Relaxed surfaces of AcSb2AgMg (P3m1)

Miller indices refer to the conventional cell with roughly a = 4.7 Å, c = 7.7 Å. A slab's termination, or an adsorbate's site, needn't be the most stable one. Unless it was free, the lattice is the bulk crystal's, which may come from another functional.

A (01-11) slab (4 Ac, 4 Ag, 4 Mg and 8 Sb atoms), relaxed in r2SCAN+rVV10 with the first 8 atoms held:
20
Lattice="4.7098 0 0 -2.3549 8.7244 0 0 0 28.7448" pbc="T T F"
Sb 2.355 8.268 12.326
Ac 2.355 1.813 12.664
Sb 0 4.29 12.892
Mg 2.355 5.796 13.634
Ag 0 0.094 15.111
Sb 2.355 1.45 15.932
Ac 0 3.719 16.27
Sb 2.355 6.197 16.498
Sb 0 6.431 8.569
Ag 2.355 5.058 8.779
Ac 2.355 8.638 9.105
Sb 2.355 2.328 9.322
Mg 0 3.889 9.993
Ag 0 6.911 11.373
Mg 0 7.702 17.23
Ag 2.355 2.2 18.66
Sb 0 3.492 19.689
Ac 2.355 5.732 19.716
Mg 0 0.797 19.952
Sb 0 8.056 20.124

A (11-20) slab (6 Ac, 6 Ag, 6 Mg and 12 Sb atoms), relaxed in r2SCAN+rVV10:
30
Lattice="7.7123 0 0 0 8.1576 0 0 0 27.5744" pbc="T T F"
Sb 5.823 2.673 7.659
Sb 1.966 5.497 7.843
Ac 7.62 8.108 8.048
Mg 3.15 2.977 8.321
Ag 4.765 5.212 8.329
Ag 5.044 1.432 10.113
Ac 7.59 4.065 10.115
Mg 2.914 6.743 10.21
Sb 1.938 1.314 10.254
Sb 5.759 6.849 10.302
Mg 2.939 2.708 12.623
Sb 5.735 2.728 12.562
Sb 1.963 5.427 12.604
Ac 7.602 0.004 12.69
Ag 4.927 5.446 12.661
Ag 4.927 1.368 14.914
Ac 7.602 4.082 14.885
Sb 1.963 1.348 14.97
Mg 2.939 6.787 14.951
Sb 5.735 6.807 15.013
Sb 5.759 2.77 17.273
Sb 1.938 5.393 17.32
Mg 2.914 2.665 17.365
Ag 5.044 5.511 17.462
Ac 7.59 8.144 17.459
Ag 4.765 1.133 19.246
Mg 3.15 7.056 19.254
Ac 7.62 4.03 19.527
Sb 1.966 1.418 19.732
Sb 5.823 6.752 19.916

A (01-12) slab (6 Ac, 6 Ag, 6 Mg and 12 Sb atoms), relaxed in r2SCAN+rVV10 with the first 10 atoms held:
30
Lattice="4.7098 0 0 0 11.2261 0 0 0 30.7996" pbc="T T F"
Sb 2.355 8.274 13.504
Mg 0 9.938 13.723
Ac 0 5.854 14.085
Ag 0 2.049 14.151
Sb 2.355 3.597 14.493
Sb 0 0.012 16.306
Mg 2.355 1.676 16.525
Ac 2.355 8.818 16.887
Ag 2.355 5.013 16.954
Sb 0 6.561 17.295
Sb 2.355 2.371 7.882
Mg 0 3.811 8.326
Ac 0 11.204 8.503
Sb 2.355 8.921 8.641
Ag 0 7.702 9.253
Sb 0 5.329 10.727
Mg 2.355 7.071 10.869
Ag 2.355 10.239 11.203
Ac 2.355 2.872 11.286
Sb 0 0.602 11.678
Sb 2.355 2.99 19.102
Mg 0 4.648 19.366
Ac 0 0.589 19.716
Ag 0 7.965 19.741
Sb 2.355 9.54 20.114
Mg 2.355 7.235 21.561
Sb 0 5.856 22.004
Ag 2.355 0.075 22.258
Ac 2.355 3.445 22.419
Sb 0 1.291 22.986

A (0001) slab (2 Ac, 2 Ag, 2 Mg and 4 Sb atoms), relaxed in r2SCAN+rVV10 with the first 4 atoms held:
10
Lattice="4.7098 0 0 -2.3549 4.0788 0 0 0 29.2434" pbc="T T F"
Sb 0 2.719 12.647
Mg 2.355 1.36 13.631
Ag 0 2.719 15.612
Sb 2.355 1.36 16.427
Ag 0 2.719 8.33
Sb 2.355 1.36 8.591
Ac 0 0 10.502
Ac 0 0 18.225
Sb 0 2.719 20.498
Mg 2.355 1.36 21.039

A (11-20) slab (12 Ac, 12 Ag, 12 Mg and 24 Sb atoms), relaxed in r2SCAN+rVV10:
60
Lattice="11.2261 0 0 0.6295 11.2084 0 0 0 29.9293" pbc="T T F"
Sb 0.658 3.168 7.699
Sb 11.184 7.95 7.876
Ac 0.651 11.188 8.073
Mg 10.218 5.31 8.332
Ag 1.688 5.718 8.358
Sb 8.835 0.403 10.117
Ag 10.424 2.835 10.14
Sb 3.756 6.049 10.086
Ac 2.781 2.945 10.225
Mg 1.664 8.072 10.2
Sb 2.971 10.768 10.249
Sb 8.234 5.158 10.279
Ac 8.947 8.383 10.303
Ag 4.501 8.543 10.853
Mg 7.537 2.617 11.018
Ag 2.156 5.771 12.465
Ag 7.36 0.127 12.61
Ac 11.131 0.095 12.6
Sb 5.255 2.313 12.604
Sb 0.617 3.326 12.591
Mg 9.913 5.355 12.612
Ac 5.816 5.708 12.578
Sb 11.242 7.916 12.629
Sb 6.579 8.915 12.607
Mg 4.603 10.951 12.619
Sb 8.876 0.524 14.965
Mg 6.907 2.537 14.965
Ac 2.859 2.92 14.965
Ag 10.284 2.991 14.965
Sb 8.235 5.105 14.965
Sb 3.555 6.12 14.965
Mg 1.67 8.158 14.965
Ac 8.818 8.478 14.965
Ag 5.01 8.568 14.965
Sb 2.949 10.742 14.965
Ag 7.36 0.127 17.319
Ac 11.131 0.095 17.329
Sb 5.255 2.313 17.325
Sb 0.617 3.326 17.338
Mg 9.913 5.355 17.317
Sb 11.242 7.916 17.301
Sb 6.579 8.915 17.323
Mg 4.603 10.951 17.31
Ac 5.816 5.708 17.352
Ag 2.156 5.771 17.465
Mg 7.537 2.617 18.911
Ag 4.501 8.543 19.076
Ac 8.947 8.383 19.626
Ac 2.781 2.945 19.704
Sb 8.234 5.158 19.65
Mg 1.664 8.072 19.729
Sb 2.971 10.768 19.68
Sb 8.835 0.403 19.812
Ag 10.424 2.835 19.79
Sb 3.756 6.049 19.843
Mg 10.218 5.31 21.597
Ag 1.688 5.718 21.571
Ac 0.651 11.188 21.857
Sb 11.184 7.95 22.054
Sb 0.658 3.168 22.23
